Relaxed surfaces of AsSe27ThBi25Pb2 (Cm)

Miller indices refer to the conventional cell with roughly a = 14.6 Å, b = 8.4 Å, c = 27.2 Å, beta = 95.2°. A slab's termination, or an adsorbate's site, needn't be the most stable one. Unless it was free, the lattice is the bulk crystal's, which may come from another functional.

A (001) slab (1 As, 25 Bi, 2 Pb, 27 Se and 1 Th atoms), relaxed in RPBE with the first 40 atoms held:
56
Lattice="8.5609 0 0 -4.2804 7.39 0 0 0 39.6599" pbc="T T F"
Se 0 2.508 11.23
Se 4.28 2.518 11.237
Se -2.14 6.092 11.288
Se 2.14 6.092 11.288
Pb 2.141 1.228 12.996
Pb 6.42 1.228 12.996
Bi 0 4.921 12.988
Bi 4.28 4.917 12.988
Se -2.141 3.748 14.734
Se 2.141 3.748 14.734
Se 0 7.331 14.783
Se 4.28 7.332 14.785
Bi 0 2.47 16.679
Bi 4.28 2.466 16.677
Bi -2.142 6.16 16.676
Bi 2.142 6.16 16.676
Se 2.14 1.252 18.175
Se 6.421 1.252 18.175
Se 0 4.916 18.196
Se 4.28 4.92 18.196
Bi 0 0.003 20.663
Bi -2.138 3.692 20.681
Bi 2.138 3.692 20.681
Bi 0 7.389 20.659
Bi 0 2.465 22.439
Bi 4.28 2.464 22.43
Bi -2.141 6.163 22.423
Bi 2.141 6.163 22.423
Se 2.167 1.208 24.91
Se 6.393 1.208 24.91
Se 4.28 4.928 24.904
Se 0 4.95 24.917
Bi 0 0.002 26.427
Bi 0 7.386 26.404
Bi 2.152 3.669 26.47
Bi 6.409 3.669 26.47
Se 0 2.447 28.294
Se 4.28 2.561 28.291
Se -2.22 6.105 28.356
Se 2.22 6.105 28.356
Se 2.141 1.218 7.716
Se 6.42 1.218 7.716
Se 0 4.922 7.707
Se 4.28 4.92 7.706
Bi 2.142 3.692 9.233
Bi 6.419 3.692 9.233
Bi 0 7.376 9.169
Bi 4.28 7.382 9.17
Th 4.28 4.9 30.169
Bi 2.016 1.104 30.445
Bi 6.545 1.104 30.445
Bi 0 4.882 30.38
Se 2.151 3.709 31.814
Se 6.41 3.709 31.814
Se 0 7.322 31.883
As 4.28 7.305 31.951

A (001) slab with H added as an adsorbate (1 As, 25 Bi, 1 H, 2 Pb, 27 Se and 1 Th atoms), relaxed in RPBE with the first 48 atoms held:
57
Lattice="-4.2804 7.39 0 -4.2804 -7.39 0 0 0 39.6599" pbc="T T F"
Se -4.28 -0.068 6.527
As -4.28 7.305 6.459
Se -6.41 3.709 6.596
Se -2.151 3.709 6.596
Bi -4.28 -2.508 8.03
Bi -6.545 1.104 7.965
Bi -2.016 1.104 7.965
Th -4.28 4.9 8.241
Se -4.28 -4.943 10.116
Se -6.5 -1.285 10.054
Se -2.061 -1.285 10.054
Se -4.28 2.561 10.119
Bi -6.409 3.669 11.94
Bi -2.152 3.669 11.94
Bi -4.28 -7.388 11.982
Bi -4.28 -0.004 12.006
Se -4.28 -2.44 13.493
Se -6.393 1.208 13.5
Se -2.167 1.208 13.5
Se -4.28 4.928 13.506
Bi -4.28 -4.925 15.971
Bi -6.421 -1.227 15.987
Bi -2.139 -1.227 15.987
Bi -4.28 2.464 15.979
Bi -4.28 -7.387 17.747
Bi -2.142 -3.698 17.729
Bi -2.138 3.692 17.729
Bi -4.28 -0.001 17.75
Se -4.28 -2.474 20.214
Se -6.421 1.252 20.235
Se -2.14 1.252 20.235
Se -4.28 4.92 20.214
Bi -4.28 -4.92 21.73
Bi -6.422 -1.23 21.734
Bi -2.139 -1.23 21.734
Bi -4.28 2.466 21.733
Se -4.28 -0.059 23.627
Se -4.28 7.332 23.625
Se -6.422 -3.642 23.676
Se -2.139 -3.642 23.676
Bi -4.28 -2.469 25.422
Pb -6.42 1.228 25.414
Pb -2.141 1.228 25.414
Bi -4.28 4.917 25.422
Se -6.421 -1.298 27.122
Se -2.14 -1.298 27.122
Se -4.28 -4.882 27.18
Se -4.28 2.518 27.173
Bi -6.406 -3.7 29.178
Bi -2.155 -3.7 29.178
Bi -4.28 -7.36 29.266
Bi -4.28 -0.002 30.436
Se -4.28 4.928 30.702
Se -4.28 -2.824 30.882
Se -6.747 1.418 30.901
Se -1.814 1.418 30.901
H -4.28 0.017 32.253

A (001) slab with H added as an adsorbate (1 As, 25 Bi, 1 H, 2 Pb, 27 Se and 1 Th atoms), relaxed in RPBE with the first 48 atoms held:
57
Lattice="-4.2804 7.39 0 -4.2804 -7.39 0 0 0 39.6599" pbc="T T F"
Se -4.28 -0.068 6.527
As -4.28 7.305 6.459
Se -6.41 3.709 6.596
Se -2.151 3.709 6.596
Bi -4.28 -2.508 8.03
Bi -6.545 1.104 7.965
Bi -2.016 1.104 7.965
Th -4.28 4.9 8.241
Se -4.28 -4.943 10.116
Se -6.5 -1.285 10.054
Se -2.061 -1.285 10.054
Se -4.28 2.561 10.119
Bi -6.409 3.669 11.94
Bi -2.152 3.669 11.94
Bi -4.28 -7.388 11.982
Bi -4.28 -0.004 12.006
Se -4.28 -2.44 13.493
Se -6.393 1.208 13.5
Se -2.167 1.208 13.5
Se -4.28 4.928 13.506
Bi -4.28 -4.925 15.971
Bi -6.421 -1.227 15.987
Bi -2.139 -1.227 15.987
Bi -4.28 2.464 15.979
Bi -4.28 -7.387 17.747
Bi -2.142 -3.698 17.729
Bi -2.138 3.692 17.729
Bi -4.28 -0.001 17.75
Se -4.28 -2.474 20.214
Se -6.421 1.252 20.235
Se -2.14 1.252 20.235
Se -4.28 4.92 20.214
Bi -4.28 -4.92 21.73
Bi -6.422 -1.23 21.734
Bi -2.139 -1.23 21.734
Bi -4.28 2.466 21.733
Se -4.28 -0.059 23.627
Se -4.28 7.332 23.625
Se -6.422 -3.642 23.676
Se -2.139 -3.642 23.676
Bi -4.28 -2.469 25.422
Pb -6.42 1.228 25.414
Pb -2.141 1.228 25.414
Bi -4.28 4.917 25.422
Se -6.421 -1.298 27.122
Se -2.14 -1.298 27.122
Se -4.28 -4.882 27.18
Se -4.28 2.518 27.173
H -4.28 -7.366 29.153
Bi -6.416 3.695 29.161
Bi -2.145 3.695 29.161
Bi -4.28 0.02 29.264
Se -4.28 -2.463 30.697
Se -6.074 1.43 30.916
Se -2.487 1.43 30.916
Se -4.28 4.545 30.892
Bi -4.28 7.387 30.961

A (001) slab with H added as an adsorbate (1 As, 25 Bi, 1 H, 2 Pb, 27 Se and 1 Th atoms), relaxed in RPBE with the first 48 atoms held:
57
Lattice="-4.2804 7.39 0 -4.2804 -7.39 0 0 0 39.6599" pbc="T T F"
Se -4.28 -2.468 6.457
Se -6.42 1.218 6.466
Se -2.141 1.218 6.466
Se -4.28 4.92 6.456
Bi -4.28 -0.014 7.919
Bi -4.28 7.382 7.92
Bi -6.419 3.692 7.983
Bi -2.142 3.692 7.983
Se -4.28 -4.882 9.98
Se -6.421 -1.298 10.038
Se -2.14 -1.298 10.038
Se -4.28 2.518 9.987
Bi -4.28 -2.469 11.738
Pb -6.42 1.228 11.746
Pb -2.141 1.228 11.746
Bi -4.28 4.917 11.738
Se -6.422 -3.642 13.484
Se -2.139 -3.642 13.484
Se -4.28 -0.059 13.533
Se -4.28 7.332 13.535
Bi -4.28 -4.92 15.429
Bi -6.422 -1.23 15.426
Bi -2.139 -1.23 15.426
Bi -4.28 2.466 15.427
Se -4.28 -2.474 16.946
Se -6.421 1.252 16.925
Se -2.14 1.252 16.925
Se -4.28 4.92 16.946
Bi -4.28 -7.387 19.413
Bi -2.142 -3.698 19.431
Bi -4.28 -0.001 19.409
Bi -2.138 3.692 19.431
Bi -4.28 -4.925 21.189
Bi -6.421 -1.227 21.173
Bi -2.139 -1.227 21.173
Bi -4.28 2.464 21.18
Se -4.28 -2.44 23.667
Se -6.393 1.208 23.66
Se -2.167 1.208 23.66
Se -4.28 4.928 23.654
Bi -4.28 -7.388 25.177
Bi -4.28 -0.004 25.154
Bi -6.409 3.669 25.22
Bi -2.152 3.669 25.22
Se -4.28 -4.943 27.044
Se -4.28 2.561 27.041
Se -6.5 -1.285 27.106
Se -2.061 -1.285 27.106
Th -4.28 4.83 28.858
Bi -4.28 -2.472 29.044
Bi -6.435 1.22 29.105
Bi -2.125 1.22 29.105
Se -6.398 3.721 30.542
Se -2.163 3.721 30.542
As -4.28 7.315 30.517
Se -4.28 -0.028 30.568
H -4.28 -6.787 31.879

A (001) slab with OH added as an adsorbate (1 As, 25 Bi, 1 H, 1 O, 2 Pb, 27 Se and 1 Th atoms), relaxed in RPBE with the first 48 atoms held:
58
Lattice="-4.2804 7.39 0 -4.2804 -7.39 0 0 0 39.6599" pbc="T T F"
Se -4.28 -0.068 6.527
As -4.28 7.305 6.459
Se -6.41 3.709 6.596
Se -2.151 3.709 6.596
Bi -4.28 -2.508 8.03
Bi -6.545 1.104 7.965
Bi -2.016 1.104 7.965
Th -4.28 4.9 8.241
Se -4.28 -4.943 10.116
Se -6.5 -1.285 10.054
Se -2.061 -1.285 10.054
Se -4.28 2.561 10.119
Bi -6.409 3.669 11.94
Bi -2.152 3.669 11.94
Bi -4.28 -7.388 11.982
Bi -4.28 -0.004 12.006
Se -4.28 -2.44 13.493
Se -6.393 1.208 13.5
Se -2.167 1.208 13.5
Se -4.28 4.928 13.506
Bi -4.28 -4.925 15.971
Bi -6.421 -1.227 15.987
Bi -2.139 -1.227 15.987
Bi -4.28 2.464 15.979
Bi -4.28 -7.387 17.747
Bi -2.142 -3.698 17.729
Bi -2.138 3.692 17.729
Bi -4.28 -0.001 17.75
Se -4.28 -2.474 20.214
Se -6.421 1.252 20.235
Se -2.14 1.252 20.235
Se -4.28 4.92 20.214
Bi -4.28 -4.92 21.73
Bi -6.422 -1.23 21.734
Bi -2.139 -1.23 21.734
Bi -4.28 2.466 21.733
Se -4.28 -0.059 23.627
Se -4.28 7.332 23.625
Se -6.422 -3.642 23.676
Se -2.139 -3.642 23.676
Bi -4.28 -2.469 25.422
Pb -6.42 1.228 25.414
Pb -2.141 1.228 25.414
Bi -4.28 4.917 25.422
Se -6.421 -1.298 27.122
Se -2.14 -1.298 27.122
Se -4.28 -4.882 27.18
Se -4.28 2.518 27.173
Bi -6.415 -3.697 29.18
Bi -2.163 -3.698 29.183
Bi -4.288 -7.364 29.258
Bi -4.332 0.025 30.465
Se -4.285 4.926 30.706
Se -4.278 -2.803 30.869
Se -6.784 1.428 30.904
Se -1.833 1.395 30.88
O -4.46 0.123 32.578
H -3.692 -0.323 32.977

A (001) slab with OH added as an adsorbate (1 As, 25 Bi, 1 H, 1 O, 2 Pb, 27 Se and 1 Th atoms), relaxed in RPBE with the first 48 atoms held:
58
Lattice="-4.2804 7.39 0 -4.2804 -7.39 0 0 0 39.6599" pbc="T T F"
Se -4.28 -2.468 6.457
Se -6.42 1.218 6.466
Se -2.141 1.218 6.466
Se -4.28 4.92 6.456
Bi -4.28 -0.014 7.919
Bi -4.28 7.382 7.92
Bi -6.419 3.692 7.983
Bi -2.142 3.692 7.983
Se -4.28 -4.882 9.98
Se -6.421 -1.298 10.038
Se -2.14 -1.298 10.038
Se -4.28 2.518 9.987
Bi -4.28 -2.469 11.738
Pb -6.42 1.228 11.746
Pb -2.141 1.228 11.746
Bi -4.28 4.917 11.738
Se -6.422 -3.642 13.484
Se -2.139 -3.642 13.484
Se -4.28 -0.059 13.533
Se -4.28 7.332 13.535
Bi -4.28 -4.92 15.429
Bi -6.422 -1.23 15.426
Bi -2.139 -1.23 15.426
Bi -4.28 2.466 15.427
Se -4.28 -2.474 16.946
Se -6.421 1.252 16.925
Se -2.14 1.252 16.925
Se -4.28 4.92 16.946
Bi -4.28 -7.387 19.413
Bi -2.142 -3.698 19.431
Bi -4.28 -0.001 19.409
Bi -2.138 3.692 19.431
Bi -4.28 -4.925 21.189
Bi -6.421 -1.227 21.173
Bi -2.139 -1.227 21.173
Bi -4.28 2.464 21.18
Se -4.28 -2.44 23.667
Se -6.393 1.208 23.66
Se -2.167 1.208 23.66
Se -4.28 4.928 23.654
Bi -4.28 -7.388 25.177
Bi -4.28 -0.004 25.154
Bi -6.409 3.669 25.22
Bi -2.152 3.669 25.22
Se -4.28 -4.943 27.044
Se -4.28 2.561 27.041
Se -6.5 -1.285 27.106
Se -2.061 -1.285 27.106
Bi -4.28 -2.447 28.974
Bi -2.021 1.149 29.082
Bi -6.537 1.15 29.082
Th -4.28 4.877 29.755
Se -6.107 -3.823 30.578
Se -2.452 -3.823 30.578
Se -4.279 -0.031 30.573
As -4.279 -7.136 30.731
O -4.279 4.795 31.832
H -4.277 4.788 32.798

A (001) slab (1 As, 25 Bi, 2 Pb, 27 Se and 1 Th atoms), relaxed in RPBE with the first 48 atoms held:
56
Lattice="-4.2804 7.39 0 -4.2804 -7.39 0 0 0 39.6599" pbc="T T F"
Se -4.28 -0.068 6.527
As -4.28 7.305 6.459
Se -6.41 3.709 6.596
Se -2.151 3.709 6.596
Bi -4.28 -2.508 8.03
Bi -6.545 1.104 7.965
Bi -2.016 1.104 7.965
Th -4.28 4.9 8.241
Se -4.28 -4.943 10.116
Se -6.5 -1.285 10.054
Se -2.061 -1.285 10.054
Se -4.28 2.561 10.119
Bi -6.409 3.669 11.94
Bi -2.152 3.669 11.94
Bi -4.28 -7.388 11.982
Bi -4.28 -0.004 12.006
Se -4.28 -2.44 13.493
Se -6.393 1.208 13.5
Se -2.167 1.208 13.5
Se -4.28 4.928 13.506
Bi -4.28 -4.925 15.971
Bi -6.421 -1.227 15.987
Bi -2.139 -1.227 15.987
Bi -4.28 2.464 15.979
Bi -4.28 -7.387 17.747
Bi -2.142 -3.698 17.729
Bi -2.138 3.692 17.729
Bi -4.28 -0.001 17.75
Se -4.28 -2.474 20.214
Se -6.421 1.252 20.235
Se -2.14 1.252 20.235
Se -4.28 4.92 20.214
Bi -4.28 -4.92 21.73
Bi -6.422 -1.23 21.734
Bi -2.139 -1.23 21.734
Bi -4.28 2.466 21.733
Se -4.28 -0.059 23.627
Se -4.28 7.332 23.625
Se -6.422 -3.642 23.676
Se -2.139 -3.642 23.676
Bi -4.28 -2.469 25.422
Pb -6.42 1.228 25.414
Pb -2.141 1.228 25.414
Bi -4.28 4.917 25.422
Se -6.421 -1.298 27.122
Se -2.14 -1.298 27.122
Se -4.28 -4.882 27.18
Se -4.28 2.518 27.173
Bi -6.422 3.685 29.18
Bi -2.144 3.685 29.18
Bi -4.283 -0.022 29.28
Bi -4.283 7.374 29.25
Se -4.283 -2.487 30.713
Se -6.427 1.221 30.711
Se -2.137 1.221 30.711
Se -4.282 4.913 30.707
